Relaxed surfaces of Zr2N2Te (P63/mmc)

Miller indices refer to the conventional cell with roughly a = 3.7 Å, c = 13.8 Å. A slab's termination, or an adsorbate's site, needn't be the most stable one. Unless it was free, the lattice is the bulk crystal's, which may come from another functional.

A (0001) slab (8 N, 4 Te and 8 Zr atoms), relaxed in r2SCAN+rVV10:
20
Lattice="3.6938 0 0 0 6.3979 0 0 0 29.0521" pbc="T T F"
Te 0 0.096 7.574
Zr 1.847 5.43 9.651
Zr 0 2.063 9.847
N 0 4.16 9.996
N 1.847 1.113 10.204
N 1.847 5.314 11.842
N 0 2.122 11.962
Zr 0 4.261 12.231
Zr 1.847 1.043 12.358
Te 1.847 3.187 14.512
Te 0 6.386 14.54
Zr 0 4.242 16.695
Zr 1.847 1.063 16.821
N 1.847 5.321 17.09
N 0 2.115 17.21
N 0 4.312 18.848
N 1.847 0.961 19.057
Zr 1.847 5.262 19.205
Zr 0 2.231 19.401
Te 1.847 3.295 21.478

A (0001) slab (4 N, 2 Te and 4 Zr atoms), relaxed in r2SCAN+rVV10 with the first 3 atoms held:
10
Lattice="3.6938 0 0 -1.8469 3.1989 0 0 0 26.8165" pbc="T T F"
N 0 2.133 11.895
Zr 1.847 1.066 12.29
Te 0 0 14.526
Te 0 0 7.437
Zr 0 2.133 9.694
N 1.847 1.066 10.179
Zr 1.847 1.066 16.656
N 0 2.133 17.098
N 1.847 1.066 19.038
Zr 0 2.133 19.129

A (10-10) slab (16 N, 8 Te and 16 Zr atoms), relaxed in r2SCAN+rVV10:
40
Lattice="3.6938 0 0 0 14.0521 0 0 0 27.7957" pbc="T T F"
Te 0 3.513 7.206
N 1.847 7.535 8.621
N 1.847 13.543 8.621
Zr 1.847 1.519 8.753
Zr 1.847 5.507 8.753
Zr 0 8.037 9.552
Zr 0 13.042 9.552
N 0 1.127 9.774
N 0 5.899 9.774
Te 1.847 10.539 10.182
Te 1.847 3.513 10.926
N 0 7.842 11.717
N 0 13.236 11.717
Zr 0 1.349 11.894
Zr 0 5.677 11.894
Zr 1.847 8.277 12.737
Zr 1.847 12.801 12.737
N 1.847 0.904 12.91
N 1.847 6.122 12.91
Te 0 10.539 13.65
Te 0 3.513 14.145
N 1.847 7.93 14.886
N 1.847 13.148 14.886
Zr 1.847 1.251 15.058
Zr 1.847 5.775 15.058
Zr 0 8.375 15.902
Zr 0 12.703 15.902
N 0 0.816 16.079
N 0 6.21 16.079
Te 1.847 10.539 16.87
Te 1.847 3.513 17.613
N 0 8.153 18.022
N 0 12.925 18.022
Zr 0 1.01 18.244
Zr 0 6.016 18.244
Zr 1.847 8.545 19.043
Zr 1.847 12.533 19.043
N 1.847 0.509 19.175
N 1.847 6.517 19.175
Te 0 10.539 20.59
